Relaxed structures: Pnma Co2Si(101) on Pnma Sr2Si(001)

4 cells of Co2Si(101) on 3 of Sr2Si(001), with [10-1] along [100]; the film is strained by +5.0% and −4.5% in the plane and +0.5% along its normal. The learned potential PET-MAD placed the film on the substrate, for up to three pairs of terminations. DFT then relaxed up to 6 Å on each side of the interface, with the rest of the substrate held and the rest of the film rigid, and the same atoms of each slab alone.

The interface (96 Co, 78 Si and 60 Sr atoms), relaxed in r2SCAN+rVV10:
234
Lattice="0 8.0908 0 -15.3613 0 0 0 0 48" pbc="T T F"
Sr -11.52 3.73 6.8
Sr -6.4 3.73 6.8
Sr -1.279 3.73 6.8
Sr -14.088 7.057 7.432
Sr -8.968 7.057 7.432
Sr -3.848 7.057 7.432
Si -14.083 2.076 7.581
Si -8.962 2.076 7.581
Si -3.842 2.076 7.581
Sr -11.523 1.156 9.168
Sr -6.403 1.156 9.168
Sr -1.282 1.156 9.168
Si -11.527 6.065 9.221
Si -6.407 6.065 9.221
Si -1.286 6.065 9.221
Sr -14.083 4.011 10.012
Sr -8.963 4.011 10.012
Sr -3.842 4.011 10.012
Sr -14.078 8.001 11.465
Sr -8.957 8.001 11.465
Sr -3.837 8.001 11.465
Si -11.521 2.051 12.173
Si -6.401 2.051 12.173
Si -1.28 2.051 12.173
Sr -11.521 5.275 12.41
Sr -6.401 5.275 12.41
Sr -1.28 5.275 12.41
Sr -14.081 2.816 13.898
Sr -8.961 2.816 13.898
Sr -3.84 2.816 13.898
Si -14.081 6.04 14.135
Si -8.961 6.04 14.135
Si -3.84 6.04 14.135
Sr -11.521 0.155 14.83
Sr -6.401 0.155 14.83
Sr -1.28 0.155 14.83
Sr -11.521 4.2 16.257
Sr -6.401 4.2 16.257
Sr -1.28 4.2 16.257
Si -14.081 1.994 16.953
Si -8.961 1.994 16.953
Si -3.84 1.994 16.953
Sr -14.081 6.861 17.189
Sr -8.961 6.861 17.189
Sr -3.84 6.861 17.189
Sr -11.521 1.23 18.678
Sr -6.401 1.23 18.678
Sr -1.28 1.23 18.678
Si -11.521 6.096 18.915
Si -6.401 6.096 18.915
Si -1.28 6.096 18.915
Sr -14.081 3.891 19.61
Sr -8.961 3.891 19.61
Sr -3.84 3.891 19.61
Sr -14.081 7.936 21.037
Sr -8.961 7.936 21.037
Sr -3.84 7.936 21.037
Si -11.521 2.051 21.732
Si -6.401 2.051 21.732
Si -1.28 2.051 21.732
Sr -11.521 5.275 21.969
Sr -6.401 5.275 21.969
Sr -1.28 5.275 21.969
Sr -14.081 2.816 23.458
Sr -8.961 2.816 23.458
Sr -3.84 2.816 23.458
Si -14.081 6.04 23.695
Si -8.961 6.04 23.695
Si -3.84 6.04 23.695
Sr -11.768 0.142 24.494
Sr -6.152 0.143 24.494
Sr -1.281 0.225 24.553
Sr -11.505 4.191 25.546
Sr -6.409 4.191 25.546
Sr -1.278 4.562 25.653
Si -8.952 1.981 26.379
Si -13.981 1.972 26.463
Si -3.924 1.972 26.463
Sr -8.955 6.973 26.746
Sr -1.271 2.219 28.307
Sr -11.315 1.123 28.406
Sr -6.59 1.122 28.406
Sr -14.479 7.551 28.427
Sr -3.424 7.551 28.429
Sr -13.465 4.201 28.673
Sr -4.44 4.2 28.674
Sr -8.951 4.004 28.767
Si -11.019 6.286 29.17
Si -6.882 6.286 29.169
Si -1.271 5.16 29.365
Co -8.949 6.78 30.392
Co -12.701 6.75 30.64
Co -5.199 6.753 30.639
Co -1.269 6.955 30.646
Si -14.704 2.278 30.98
Si -3.193 2.279 30.98
Co -14.819 5.301 31.039
Co -3.08 5.299 31.039
Si -10.883 2.417 31.089
Si -7.014 2.418 31.088
Co -1.268 3.559 31.059
Co -10.857 5.106 31.074
Co -7.04 5.104 31.073
Co -12.828 3.523 31.245
Co -5.069 3.522 31.248
Co -12.778 1.06 31.302
Co -8.949 1.096 31.274
Co -5.119 1.061 31.302
Co -1.268 1.094 31.315
Co -8.949 3.498 31.399
Si -10.808 7.596 31.46
Si -7.092 7.596 31.46
Si -14.66 7.574 31.563
Si -3.239 7.573 31.564
Si -8.948 5.43 32.397
Si -1.268 5.334 32.487
Si -12.815 5.353 32.461
Si -5.083 5.354 32.459
Co -14.749 3.683 32.84
Co -3.147 3.683 32.84
Co -10.9 3.67 32.962
Co -6.997 3.67 32.962
Co -8.949 7.56 33.008
Co -14.717 1.142 33.106
Co -10.873 1.106 33.108
Co -7.024 1.106 33.108
Co -3.18 1.142 33.106
Co -12.797 7.555 33.067
Co -5.1 7.555 33.067
Co -1.268 7.552 33.073
Si -8.948 2.34 33.322
Si -12.802 2.369 33.268
Si -5.095 2.369 33.269
Si -1.268 2.392 33.264
Co -14.718 5.984 33.616
Co -10.875 5.997 33.573
Co -7.021 5.997 33.572
Co -3.179 5.984 33.616
Co -12.805 4.277 34.51
Co -8.948 4.296 34.478
Co -5.091 4.277 34.509
Co -1.268 4.284 34.516
Si -14.71 7.84 34.895
Si -10.874 7.824 34.911
Si -7.022 7.824 34.911
Si -3.187 7.84 34.895
Co -12.79 0.985 35.045
Co -5.107 0.985 35.045
Co -1.267 0.991 35.037
Co -14.711 2.693 35.041
Co -3.186 2.693 35.041
Co -8.948 0.959 35.055
Co -10.863 2.685 35.077
Co -7.033 2.685 35.077
Co -12.793 6.582 35.296
Co -8.948 6.581 35.279
Co -5.104 6.582 35.296
Co -1.268 6.587 35.302
Si -14.712 4.921 35.629
Si -10.868 4.929 35.599
Si -7.028 4.929 35.599
Si -3.184 4.921 35.629
Si -12.789 2.736 36.452
Si -8.948 2.736 36.452
Si -5.108 2.736 36.452
Si -1.268 2.736 36.452
Co -14.708 1.042 36.797
Co -10.868 1.042 36.797
Co -7.027 1.042 36.797
Co -3.187 1.042 36.797
Co -12.788 4.942 37.036
Co -8.948 4.942 37.036
Co -5.107 4.942 37.036
Co -1.267 4.942 37.036
Co -14.709 6.629 37.118
Co -10.869 6.629 37.118
Co -7.029 6.629 37.118
Co -3.188 6.629 37.118
Si -12.789 7.876 37.201
Si -8.948 7.876 37.201
Si -5.108 7.876 37.201
Si -1.268 7.876 37.201
Co -14.708 3.382 37.536
Co -10.868 3.382 37.536
Co -7.028 3.382 37.536
Co -3.187 3.382 37.536
Co -12.788 1.644 38.451
Co -8.948 1.644 38.451
Co -5.108 1.644 38.451
Co -1.267 1.644 38.451
Si -14.708 5.219 38.904
Si -10.868 5.219 38.904
Si -7.027 5.219 38.904
Si -3.187 5.219 38.904
Co -14.709 0.092 39.049
Co -10.868 0.092 39.049
Co -7.028 0.092 39.049
Co -3.188 0.092 39.049
Co -12.789 6.493 38.998
Co -8.949 6.493 38.998
Co -5.109 6.493 38.998
Co -1.268 6.493 38.998
Co -12.788 3.953 39.224
Co -8.947 3.953 39.224
Co -5.107 3.953 39.224
Co -1.267 3.953 39.224
Si -14.708 2.358 39.498
Si -10.868 2.358 39.498
Si -7.027 2.358 39.498
Si -3.187 2.358 39.498
Si -12.787 7.992 40.705
Si -8.947 7.992 40.705
Si -5.107 7.992 40.705
Si -1.266 7.992 40.705
Co -14.708 6.551 40.793
Co -10.868 6.551 40.793
Co -7.027 6.551 40.793
Co -3.187 6.551 40.793
Co -12.788 2.271 40.902
Co -8.947 2.271 40.902
Co -5.107 2.271 40.902
Co -1.267 2.271 40.902
Co -14.707 4.025 40.972
Co -10.867 4.025 40.972
Co -7.026 4.025 40.972
Co -3.186 4.025 40.972
Si -12.787 5.243 41.151
Si -8.946 5.243 41.151
Si -5.106 5.243 41.151
Si -1.266 5.243 41.151
Co -14.708 1.026 41.268
Co -10.868 1.026 41.268
Co -7.028 1.026 41.268
Co -3.187 1.026 41.268

The strained slab of Pnma Co2Si(101) alone (96 Co and 48 Si atoms), relaxed in r2SCAN+rVV10:
144
Lattice="0 8.0908 0 -15.3613 0 0 0 0 24" pbc="T T F"
Si -14.706 2.382 6.82
Si -10.866 2.382 6.82
Si -7.025 2.382 6.82
Si -3.185 2.382 6.82
Co -12.786 6.584 6.762
Co -8.945 6.584 6.762
Co -5.105 6.584 6.762
Co -1.265 6.584 6.762
Co -12.786 3.606 7.1
Co -8.945 3.606 7.1
Co -5.105 3.606 7.1
Co -1.265 3.606 7.1
Co -14.706 5.378 7.141
Co -10.866 5.378 7.141
Co -7.025 5.378 7.141
Co -3.185 5.378 7.141
Co -12.786 1.093 7.234
Co -8.945 1.093 7.234
Co -5.105 1.093 7.234
Co -1.265 1.093 7.234
Si -14.706 7.764 7.281
Si -10.866 7.764 7.281
Si -7.025 7.765 7.281
Si -3.185 7.765 7.281
Si -12.786 5.293 8.556
Si -8.945 5.293 8.556
Si -5.105 5.292 8.556
Si -1.265 5.292 8.556
Co -14.706 3.693 8.806
Co -10.866 3.693 8.806
Co -7.025 3.693 8.806
Co -3.185 3.693 8.806
Co -14.706 1.139 9.043
Co -10.866 1.139 9.043
Co -7.025 1.139 9.043
Co -3.185 1.139 9.043
Co -12.786 7.576 8.999
Co -8.945 7.576 8.999
Co -5.105 7.576 8.999
Co -1.265 7.576 8.999
Si -12.786 2.397 9.134
Si -8.945 2.397 9.134
Si -5.105 2.397 9.134
Si -1.265 2.397 9.134
Co -14.706 6.002 9.586
Co -10.866 6.002 9.586
Co -7.025 6.002 9.587
Co -3.185 6.002 9.587
Co -12.786 4.235 10.505
Co -8.945 4.235 10.505
Co -5.105 4.235 10.505
Co -1.265 4.235 10.505
Si -14.706 7.861 10.835
Si -10.866 7.861 10.835
Si -7.025 7.861 10.835
Si -3.185 7.861 10.835
Co -12.786 1.006 10.953
Co -8.945 1.006 10.953
Co -5.105 1.006 10.953
Co -1.265 1.006 10.953
Co -14.706 2.682 10.992
Co -10.866 2.682 10.992
Co -7.026 2.682 10.992
Co -3.185 2.682 10.992
Co -12.786 6.589 11.245
Co -8.946 6.589 11.245
Co -5.105 6.589 11.245
Co -1.265 6.589 11.245
Si -14.706 4.918 11.576
Si -10.866 4.918 11.576
Si -7.025 4.918 11.576
Si -3.185 4.918 11.576
Si -12.786 2.736 12.4
Si -8.946 2.736 12.4
Si -5.106 2.736 12.4
Si -1.265 2.736 12.4
Co -14.706 1.042 12.745
Co -10.865 1.042 12.745
Co -7.025 1.042 12.745
Co -3.185 1.042 12.745
Co -12.786 4.942 12.984
Co -8.945 4.942 12.984
Co -5.105 4.942 12.984
Co -1.265 4.942 12.984
Co -14.707 6.629 13.066
Co -10.867 6.629 13.066
Co -7.026 6.629 13.066
Co -3.186 6.629 13.066
Si -12.786 7.876 13.149
Si -8.946 7.876 13.149
Si -5.106 7.876 13.149
Si -1.265 7.876 13.149
Co -14.706 3.382 13.483
Co -10.865 3.382 13.483
Co -7.025 3.382 13.483
Co -3.185 3.382 13.483
Co -12.786 1.644 14.399
Co -8.946 1.644 14.399
Co -5.105 1.644 14.399
Co -1.265 1.644 14.399
Si -14.706 5.219 14.852
Si -10.865 5.219 14.852
Si -7.025 5.219 14.852
Si -3.185 5.219 14.852
Co -12.787 6.493 14.946
Co -8.946 6.493 14.946
Co -5.106 6.493 14.946
Co -1.266 6.493 14.946
Co -14.706 0.092 14.997
Co -10.866 0.092 14.997
Co -7.025 0.092 14.997
Co -3.185 0.092 14.997
Co -12.785 3.953 15.172
Co -8.945 3.953 15.172
Co -5.105 3.953 15.172
Co -1.264 3.953 15.172
Si -14.706 2.358 15.446
Si -10.865 2.358 15.446
Si -7.025 2.358 15.446
Si -3.185 2.358 15.446
Co -14.705 6.551 16.741
Co -10.865 6.551 16.741
Co -7.025 6.551 16.741
Co -3.184 6.551 16.741
Si -12.785 7.992 16.653
Si -8.945 7.992 16.653
Si -5.104 7.992 16.653
Si -1.264 7.992 16.653
Co -12.785 2.27 16.85
Co -8.945 2.27 16.85
Co -5.105 2.27 16.85
Co -1.264 2.27 16.85
Co -14.705 4.025 16.919
Co -10.864 4.025 16.919
Co -7.024 4.025 16.919
Co -3.184 4.025 16.919
Si -12.784 5.242 17.099
Si -8.944 5.242 17.099
Si -5.104 5.242 17.099
Si -1.263 5.242 17.099
Co -14.706 1.025 17.216
Co -10.866 1.025 17.216
Co -7.025 1.025 17.216
Co -3.185 1.025 17.216

The interface (96 Co, 78 Si and 60 Sr atoms), relaxed in r2SCAN+rVV10:
234
Lattice="0 8.0908 0 -15.3613 0 0 0 0 48" pbc="T T F"
Sr -11.52 3.73 6.511
Sr -6.4 3.73 6.511
Sr -1.279 3.73 6.511
Sr -14.088 7.057 7.143
Sr -8.968 7.057 7.143
Sr -3.848 7.057 7.143
Si -14.083 2.076 7.291
Si -8.962 2.076 7.291
Si -3.842 2.076 7.291
Sr -11.523 1.156 8.879
Sr -6.403 1.156 8.879
Sr -1.282 1.156 8.879
Si -11.527 6.065 8.932
Si -6.407 6.065 8.932
Si -1.286 6.065 8.932
Sr -14.083 4.011 9.723
Sr -8.963 4.011 9.723
Sr -3.842 4.011 9.723
Sr -14.078 8.001 11.175
Sr -8.957 8.001 11.175
Sr -3.837 8.001 11.175
Si -11.521 2.051 11.883
Si -6.401 2.051 11.883
Si -1.28 2.051 11.883
Sr -11.521 5.275 12.12
Sr -6.401 5.275 12.12
Sr -1.28 5.275 12.12
Sr -14.081 2.816 13.609
Sr -8.961 2.816 13.609
Sr -3.84 2.816 13.609
Si -14.081 6.04 13.846
Si -8.961 6.04 13.846
Si -3.84 6.04 13.846
Sr -11.521 0.155 14.541
Sr -6.401 0.155 14.541
Sr -1.28 0.155 14.541
Sr -11.521 4.2 15.968
Sr -6.401 4.2 15.968
Sr -1.28 4.2 15.968
Si -14.081 1.994 16.663
Si -8.961 1.994 16.663
Si -3.84 1.994 16.663
Sr -14.081 6.861 16.9
Sr -8.961 6.861 16.9
Sr -3.84 6.861 16.9
Sr -11.521 1.23 18.389
Sr -6.401 1.23 18.389
Sr -1.28 1.23 18.389
Si -11.521 6.096 18.626
Si -6.401 6.096 18.626
Si -1.28 6.096 18.626
Sr -14.081 3.891 19.321
Sr -8.961 3.891 19.321
Sr -3.84 3.891 19.321
Sr -14.081 7.936 20.748
Sr -8.961 7.936 20.748
Sr -3.84 7.936 20.748
Si -11.521 2.051 21.443
Si -6.401 2.051 21.443
Si -1.28 2.051 21.443
Sr -11.521 5.275 21.68
Sr -6.401 5.275 21.68
Sr -1.28 5.275 21.68
Sr -14.081 2.816 23.169
Sr -8.961 2.816 23.169
Sr -3.84 2.816 23.169
Si -14.081 6.04 23.405
Si -8.961 6.04 23.405
Si -3.84 6.04 23.405
Sr -11.705 0.154 24.103
Sr -6.216 0.154 24.102
Sr -1.28 0.179 24.239
Sr -11.579 4.226 25.328
Sr -6.338 4.227 25.329
Sr -1.279 4.26 25.433
Si -8.958 1.96 26.064
Si -14.04 1.919 26.159
Si -3.875 1.921 26.159
Sr -8.957 6.871 26.459
Sr -14.345 7 27.455
Sr -3.57 7.001 27.459
Sr -11.385 1.058 27.855
Sr -6.531 1.06 27.855
Sr -1.274 2.113 28.32
Sr -8.956 3.686 28.744
Sr -13.172 3.709 28.777
Sr -4.738 3.707 28.777
Si -11.069 6.14 28.805
Si -6.841 6.139 28.805
Si -1.275 5.185 28.862
Co -8.954 6.626 30.14
Co -12.76 6.709 30.33
Co -5.149 6.708 30.33
Co -1.274 6.844 30.38
Si -14.695 8.036 30.395
Si -3.214 8.036 30.396
Co -14.964 4.899 30.457
Co -2.945 4.899 30.457
Si -10.854 7.989 30.525
Si -7.055 7.988 30.525
Co -10.937 4.82 30.582
Co -6.972 4.82 30.582
Co -8.954 1.099 30.738
Co -12.797 1.122 30.754
Co -5.111 1.122 30.754
Co -1.274 1.113 30.884
Si -10.929 2.587 30.931
Si -6.98 2.586 30.931
Si -14.812 2.713 31.099
Si -3.097 2.713 31.099
Si -12.876 4.974 31.802
Si -8.954 4.992 31.817
Si -5.033 4.974 31.802
Si -1.274 5.035 31.928
Co -14.693 6.592 32.184
Co -10.828 6.565 32.234
Co -7.08 6.565 32.235
Co -3.216 6.592 32.184
Co -8.954 2.749 32.409
Co -12.816 2.743 32.456
Co -5.092 2.742 32.456
Co -14.703 1.001 32.565
Co -10.872 1.023 32.572
Co -7.036 1.023 32.572
Co -3.205 1.001 32.565
Co -1.274 2.74 32.564
Si -12.774 7.844 32.624
Si -5.134 7.844 32.624
Si -8.954 7.86 32.642
Si -1.274 7.835 32.701
Co -14.723 4.297 33.018
Co -10.892 4.259 33.009
Co -7.016 4.258 33.009
Co -3.185 4.296 33.018
Co -12.804 5.965 33.879
Co -8.954 5.963 33.899
Co -5.105 5.965 33.879
Co -1.274 5.978 33.946
Si -14.707 2.429 34.302
Si -10.872 2.431 34.316
Si -7.037 2.431 34.316
Si -3.201 2.429 34.302
Co -12.79 1.163 34.419
Co -8.954 1.172 34.419
Co -5.118 1.163 34.419
Co -14.709 7.547 34.441
Co -3.2 7.547 34.441
Co -1.274 1.174 34.452
Co -10.876 7.543 34.453
Co -7.032 7.543 34.453
Co -12.794 3.674 34.707
Co -8.954 3.674 34.697
Co -5.114 3.674 34.707
Co -1.273 3.683 34.734
Si -14.704 5.342 35.049
Si -10.88 5.332 35.021
Si -7.028 5.332 35.021
Si -3.204 5.342 35.049
Si -12.795 7.511 35.851
Si -8.954 7.511 35.851
Si -5.114 7.511 35.851
Si -1.274 7.511 35.851
Co -14.715 1.101 36.181
Co -10.874 1.101 36.181
Co -7.034 1.101 36.181
Co -3.194 1.101 36.181
Co -12.794 5.315 36.444
Co -8.954 5.315 36.444
Co -5.113 5.315 36.444
Co -1.273 5.315 36.444
Co -14.714 3.613 36.491
Co -10.874 3.613 36.491
Co -7.034 3.613 36.491
Co -3.194 3.613 36.491
Si -12.794 2.355 36.611
Si -8.954 2.355 36.611
Si -5.113 2.355 36.611
Si -1.273 2.355 36.611
Co -14.714 6.886 36.986
Co -10.873 6.886 36.986
Co -7.033 6.886 36.986
Co -3.193 6.886 36.986
Co -12.796 0.449 37.847
Co -8.955 0.449 37.847
Co -5.115 0.449 37.847
Co -1.275 0.449 37.847
Si -14.716 5.016 38.3
Si -10.876 5.016 38.3
Si -7.035 5.016 38.3
Si -3.195 5.016 38.3
Co -14.717 2.082 38.393
Co -10.876 2.082 38.393
Co -7.036 2.082 38.393
Co -3.196 2.082 38.393
Co -12.797 3.782 38.385
Co -8.957 3.782 38.385
Co -5.116 3.782 38.385
Co -1.276 3.782 38.385
Co -12.796 6.26 38.676
Co -8.956 6.26 38.676
Co -5.115 6.26 38.676
Co -1.275 6.26 38.676
Si -14.716 7.938 38.999
Si -10.875 7.938 38.999
Si -7.035 7.938 38.999
Si -3.195 7.938 38.999
Si -12.795 1.926 39.674
Si -8.954 1.926 39.674
Si -5.114 1.926 39.674
Si -1.274 1.926 39.674
Co -14.716 3.66 40.211
Co -10.876 3.66 40.211
Co -7.036 3.66 40.211
Co -3.195 3.66 40.211
Co -14.716 6.192 40.367
Co -10.875 6.192 40.367
Co -7.035 6.192 40.367
Co -3.195 6.192 40.367
Co -12.795 7.87 40.401
Co -8.955 7.87 40.401
Co -5.115 7.87 40.401
Co -1.274 7.87 40.401
Si -12.795 4.992 40.645
Si -8.955 4.992 40.645
Si -5.115 4.992 40.645
Si -1.274 4.992 40.645
Co -14.715 1.305 40.788
Co -10.874 1.305 40.788
Co -7.034 1.305 40.788
Co -3.194 1.305 40.788
Co -12.795 2.925 41.548
Co -8.955 2.925 41.548
Co -5.114 2.925 41.548
Co -1.274 2.925 41.548

The strained slab of Pnma Co2Si(101) alone (96 Co and 48 Si atoms), relaxed in r2SCAN+rVV10:
144
Lattice="0 8.0908 0 -15.3613 0 0 0 0 25.6" pbc="T T F"
Si -14.713 7.9 7.165
Si -10.872 7.9 7.165
Si -7.032 7.899 7.165
Si -3.192 7.9 7.165
Co -14.713 4.982 7.395
Co -10.873 4.982 7.394
Co -7.032 4.982 7.394
Co -3.192 4.982 7.394
Co -12.792 6.682 7.401
Co -8.952 6.682 7.401
Co -5.112 6.682 7.401
Co -1.271 6.682 7.401
Co -12.792 1.11 7.572
Co -8.952 1.11 7.572
Co -5.112 1.11 7.572
Co -1.272 1.11 7.572
Si -14.713 2.738 7.86
Si -10.872 2.738 7.86
Si -7.032 2.739 7.86
Si -3.192 2.738 7.86
Si -12.793 4.886 8.708
Si -8.952 4.886 8.707
Si -5.112 4.886 8.708
Si -1.272 4.886 8.708
Co -14.713 6.575 9.101
Co -10.872 6.575 9.101
Co -7.032 6.575 9.102
Co -3.192 6.575 9.101
Co -14.713 1.015 9.347
Co -10.872 1.015 9.347
Co -7.032 1.015 9.347
Co -3.192 1.015 9.347
Co -12.792 2.7 9.316
Co -8.952 2.7 9.316
Co -5.112 2.7 9.316
Co -1.272 2.7 9.316
Si -12.793 7.85 9.432
Si -8.952 7.85 9.433
Si -5.112 7.85 9.432
Si -1.272 7.85 9.432
Co -14.713 4.253 9.845
Co -10.872 4.254 9.845
Co -7.032 4.254 9.845
Co -3.192 4.254 9.845
Co -12.793 5.97 10.74
Co -8.952 5.97 10.74
Co -5.112 5.97 10.74
Co -1.272 5.97 10.74
Si -14.713 2.401 11.125
Si -10.872 2.401 11.125
Si -7.032 2.401 11.125
Si -3.192 2.401 11.125
Co -12.793 1.145 11.244
Co -8.952 1.145 11.244
Co -5.112 1.145 11.244
Co -1.272 1.145 11.244
Co -14.713 7.548 11.28
Co -10.872 7.548 11.28
Co -7.032 7.548 11.279
Co -3.192 7.548 11.279
Co -12.792 3.659 11.539
Co -8.952 3.659 11.539
Co -5.112 3.659 11.539
Co -1.272 3.659 11.539
Si -14.713 5.334 11.862
Si -10.872 5.334 11.862
Si -7.032 5.334 11.862
Si -3.192 5.334 11.862
Si -12.793 7.504 12.679
Si -8.952 7.504 12.679
Si -5.112 7.504 12.679
Si -1.272 7.504 12.679
Co -14.713 1.094 13.008
Co -10.872 1.094 13.008
Co -7.032 1.094 13.008
Co -3.192 1.094 13.008
Co -14.713 3.606 13.318
Co -10.872 3.606 13.318
Co -7.032 3.606 13.318
Co -3.192 3.606 13.318
Co -12.792 5.308 13.272
Co -8.952 5.308 13.272
Co -5.112 5.308 13.272
Co -1.271 5.308 13.272
Si -12.792 2.347 13.438
Si -8.952 2.347 13.438
Si -5.112 2.347 13.438
Si -1.271 2.347 13.438
Co -14.712 6.879 13.813
Co -10.872 6.879 13.813
Co -7.031 6.879 13.813
Co -3.191 6.879 13.813
Co -12.794 0.442 14.675
Co -8.953 0.442 14.675
Co -5.113 0.442 14.675
Co -1.273 0.442 14.675
Si -14.714 5.009 15.128
Si -10.874 5.009 15.128
Si -7.034 5.009 15.128
Si -3.193 5.009 15.128
Co -14.715 2.075 15.22
Co -10.875 2.075 15.22
Co -7.034 2.075 15.22
Co -3.194 2.075 15.22
Co -12.795 3.775 15.213
Co -8.955 3.775 15.213
Co -5.114 3.775 15.213
Co -1.274 3.775 15.213
Co -12.794 6.253 15.504
Co -8.954 6.253 15.504
Co -5.113 6.253 15.504
Co -1.273 6.253 15.504
Si -14.714 7.931 15.827
Si -10.873 7.931 15.827
Si -7.033 7.931 15.827
Si -3.193 7.931 15.827
Si -12.793 1.919 16.501
Si -8.953 1.919 16.501
Si -5.112 1.919 16.501
Si -1.272 1.919 16.501
Co -14.714 3.652 17.038
Co -10.874 3.652 17.038
Co -7.034 3.652 17.038
Co -3.193 3.652 17.038
Co -14.714 6.185 17.195
Co -10.873 6.185 17.195
Co -7.033 6.185 17.195
Co -3.193 6.185 17.195
Co -12.793 7.862 17.229
Co -8.953 7.862 17.229
Co -5.113 7.862 17.229
Co -1.272 7.862 17.229
Si -12.793 4.984 17.473
Si -8.953 4.984 17.473
Si -5.113 4.984 17.473
Si -1.272 4.984 17.473
Co -14.713 1.297 17.616
Co -10.873 1.297 17.616
Co -7.032 1.297 17.616
Co -3.192 1.297 17.616
Co -12.793 2.918 18.376
Co -8.953 2.918 18.376
Co -5.112 2.918 18.376
Co -1.272 2.918 18.376
